Relaxed surfaces of SrLiSb (Pnma)

Miller indices refer to the conventional cell with roughly a = 8.0 Å, b = 4.8 Å, c = 8.5 Å. A slab's termination, or an adsorbate's site, needn't be the most stable one. Unless it was free, the lattice is the bulk crystal's, which may come from another functional.

A (101) slab (8 Li, 8 Sb and 8 Sr atoms), relaxed in r2SCAN+rVV10:
24
Lattice="4.8127 0 0 0 11.6404 0 0 0 24.8932" pbc="T T F"
Sr 3.61 1.938 7.743
Sb 1.203 11.269 7.867
Sr 1.203 8.07 7.964
Li 3.61 5.581 8.46
Sb 1.203 4.329 8.659
Li 3.61 10.585 9.003
Li 1.203 1.609 9.988
Sb 3.61 7.884 10.231
Li 1.203 6.429 10.84
Sr 3.61 4.228 11.236
Sr 1.203 10.219 11.247
Sb 3.61 0.957 11.448
Sb 1.203 5.15 13.445
Sr 3.61 7.529 13.646
Sr 1.203 1.879 13.657
Li 3.61 11.318 14.054
Sb 1.203 9.863 14.662
Li 3.61 4.497 14.905
Li 1.203 7.162 15.89
Sb 3.61 1.778 16.234
Li 1.203 0.526 16.434
Sr 3.61 9.677 16.93
Sb 3.61 6.478 17.026
Sr 1.203 4.169 17.151

A (210) slab (16 Li, 16 Sb and 16 Sr atoms), relaxed in r2SCAN+rVV10:
48
Lattice="8.4312 0 0 0 12.5325 0 0 0 26.5157" pbc="T T F"
Sb 7.507 2.987 7.803
Sb 5.14 9.253 7.803
Sr 5.874 5.965 7.888
Sr 6.773 12.231 7.888
Li 4.932 2.599 8.587
Li 7.715 8.865 8.587
Li 0.696 4.917 8.894
Li 3.519 11.183 8.894
Sr 1.662 1.689 9.399
Sr 2.553 7.956 9.399
Sb 3.393 4.647 9.598
Sb 0.823 10.913 9.598
Sb 4.917 0.489 10.662
Sb 7.73 6.755 10.662
Sr 6.691 3.479 11.009
Sr 5.956 9.745 11.009
Li 4.858 6.162 11.47
Li 7.789 12.428 11.47
Li 3.567 2.699 11.876
Li 0.648 8.965 11.876
Sr 1.761 5.366 12.495
Sr 2.455 11.632 12.495
Sb 0.785 2.057 12.676
Sb 3.431 8.323 12.676
Sb 5.001 4.21 13.839
Sb 7.646 10.476 13.839
Sr 5.976 0.901 14.021
Sr 6.67 7.167 14.021
Li 7.783 3.568 14.64
Li 4.864 9.834 14.64
Li 0.642 0.104 15.045
Li 3.573 6.37 15.045
Sr 2.476 2.787 15.507
Sr 1.74 9.053 15.507
Sb 0.701 5.777 15.853
Sb 3.515 12.043 15.853
Sb 7.608 1.619 16.918
Sb 5.038 7.886 16.918
Sr 5.878 4.577 17.117
Sr 6.769 10.843 17.117
Li 4.912 1.349 17.622
Li 7.735 7.616 17.622
Li 0.717 3.667 17.929
Li 3.499 9.934 17.929
Sr 1.658 0.302 18.628
Sr 2.558 6.568 18.628
Sb 3.291 3.279 18.713
Sb 0.924 9.545 18.713

A (100) slab (8 Li, 8 Sb and 8 Sr atoms), relaxed in r2SCAN+rVV10:
24
Lattice="4.8127 0 0 0 8.4312 0 0 0 31.4021" pbc="T T F"
Sr 1.203 2.569 7.994
Li 1.203 7.548 8.995
Sb 3.61 0.852 9.309
Sb 1.203 4.962 9.999
Li 3.61 3.641 10.413
Sr 3.61 6.68 11.569
Sr 1.203 1.81 11.753
Li 1.203 4.876 12.99
Sb 3.61 3.419 13.517
Sb 1.203 7.664 13.868
Li 3.61 0.642 14.405
Sr 3.61 5.987 15.645
Sr 1.203 2.444 15.757
Li 1.203 7.789 16.998
Sb 3.61 0.767 17.534
Sb 1.203 5.012 17.885
Li 3.61 3.555 18.412
Sr 3.61 6.621 19.649
Sr 1.203 1.752 19.833
Li 1.203 4.79 20.989
Sb 3.61 3.469 21.403
Sb 1.203 7.58 22.093
Li 3.61 0.883 22.407
Sr 3.61 5.862 23.408

A (102) slab (24 Li, 24 Sb and 24 Sr atoms), relaxed in r2SCAN+rVV10:
72
Lattice="9.6254 0 0 0 18.1312 0 0 0 26.6527" pbc="T T F"
Li 8.371 15.139 7.92
Li 5.954 17.825 8.019
Sr 3.573 2.633 8.222
Sr 8.455 2.607 8.195
Li 8.431 10.435 8.445
Li 3.596 10.446 8.482
Sb 8.367 17.619 9.144
Sr 8.419 6.801 9.236
Sr 3.611 6.814 9.252
Sb 1.192 9.046 9.313
Sb 6.024 9.052 9.32
Sb 3.653 17.763 9.307
Sb 6.03 4.22 9.616
Sb 1.188 4.233 9.659
Li 1.192 11.786 9.694
Li 6.019 11.788 9.653
Sb 8.43 13.103 9.656
Sb 3.596 12.938 9.862
Sr 1.398 15.334 9.913
Sr 5.844 15.232 10.102
Sr 1.2 1.091 11.138
Sr 6.029 1.143 11.18
Li 8.441 4.195 11.348
Li 3.59 4.193 11.357
Li 1.202 7.192 11.458
Li 6.016 7.225 11.474
Sr 3.608 10.012 11.694
Sr 8.421 9.991 11.685
Li 8.397 17.187 12.158
Li 3.637 17.291 12.213
Sb 3.595 6.755 12.78
Sb 8.437 6.765 12.778
Sr 8.442 13.658 12.963
Sr 3.589 13.622 13.059
Sb 1.198 16.166 13.235
Sb 6.023 16.132 13.292
Sb 3.603 1.999 13.361
Sb 8.427 1.965 13.417
Sr 6.036 4.509 13.593
Sr 1.183 4.473 13.69
Sb 1.189 11.366 13.875
Sb 6.03 11.376 13.873
Li 5.988 0.84 14.44
Li 1.229 0.944 14.495
Sr 1.204 8.14 14.968
Sr 6.018 8.12 14.959
Li 3.609 10.906 15.179
Li 8.423 10.94 15.195
Li 1.185 13.936 15.305
Li 6.036 13.939 15.295
Sr 3.597 16.989 15.472
Sr 8.426 17.04 15.514
Sr 3.781 2.899 16.55
Sr 8.227 2.798 16.74
Sb 6.029 5.193 16.79
Sb 1.196 5.028 16.997
Li 3.607 6.343 16.999
Li 8.433 6.345 16.959
Sb 3.595 13.912 17.036
Sb 8.437 13.898 16.994
Sb 5.973 0.368 17.346
Sb 3.601 9.079 17.333
Sb 8.433 9.085 17.34
Sr 1.207 11.33 17.416
Sr 6.014 11.317 17.401
Sb 1.259 0.513 17.509
Li 1.195 7.696 18.207
Li 6.03 7.685 18.171
Sr 6.052 15.499 18.431
Sr 1.17 15.524 18.457
Li 3.672 0.307 18.634
Li 1.254 2.992 18.733

A (013) slab (20 Li, 20 Sb and 20 Sr atoms), relaxed in r2SCAN+rVV10:
60
Lattice="8.0258 0 0 0 16.7196 0 0 0 25.7166" pbc="T T F"
Li 0.747 6.869 7.244
Li 3.266 15.228 7.244
Sb 1.693 4.461 7.831
Sb 2.32 12.821 7.831
Sr 7.935 1.72 7.924
Sr 4.104 10.08 7.924
Li 6.938 5.001 8.085
Sb 6.311 7.723 8.097
Li 5.101 13.36 8.085
Sb 5.727 16.082 8.097
Sr 3.885 2.064 8.501
Sr 0.128 10.424 8.501
Sr 3.895 6.01 9.787
Sr 0.118 14.369 9.787
Li 1.198 3.429 10.375
Sb 6.156 3.493 10.401
Li 2.815 11.789 10.375
Sb 5.882 11.853 10.401
Sb 1.675 0.596 10.453
Sb 2.338 8.956 10.453
Li 6.644 0.605 10.583
Li 5.395 8.965 10.583
Sr 8.02 6.479 10.744
Sr 4.019 14.838 10.744
Sr 3.916 1.921 12.592
Sr 0.097 10.281 12.592
Sb 2.166 4.83 12.691
Sb 1.847 13.19 12.691
Li 2.927 7.526 12.844
Li 1.086 15.886 12.844
Li 5.099 5.037 12.873
Li 6.94 13.397 12.873
Sb 5.86 7.733 13.026
Sb 6.179 16.093 13.026
Sr 7.929 2.283 13.125
Sr 4.11 10.642 13.125
Sr 0.006 6.085 14.972
Sr 4.007 14.445 14.972
Li 2.631 3.599 15.134
Li 1.382 11.959 15.134
Sb 2.143 0.711 15.316
Li 5.211 0.775 15.341
Sb 5.688 3.608 15.263
Sb 1.869 9.071 15.316
Li 6.828 9.135 15.341
Sb 6.351 11.968 15.263
Sr 4.131 6.554 15.93
Sr 7.908 14.914 15.93
Sr 7.898 2.139 17.215
Sr 4.141 10.499 17.215
Sb 1.714 4.841 17.62
Li 1.088 7.563 17.632
Sb 2.298 13.201 17.62
Li 2.925 15.923 17.632
Sr 3.922 2.484 17.792
Sr 0.091 10.844 17.792
Sb 6.333 8.102 17.885
Sb 5.706 16.462 17.885
Li 7.279 5.695 18.473
Li 4.76 14.055 18.473
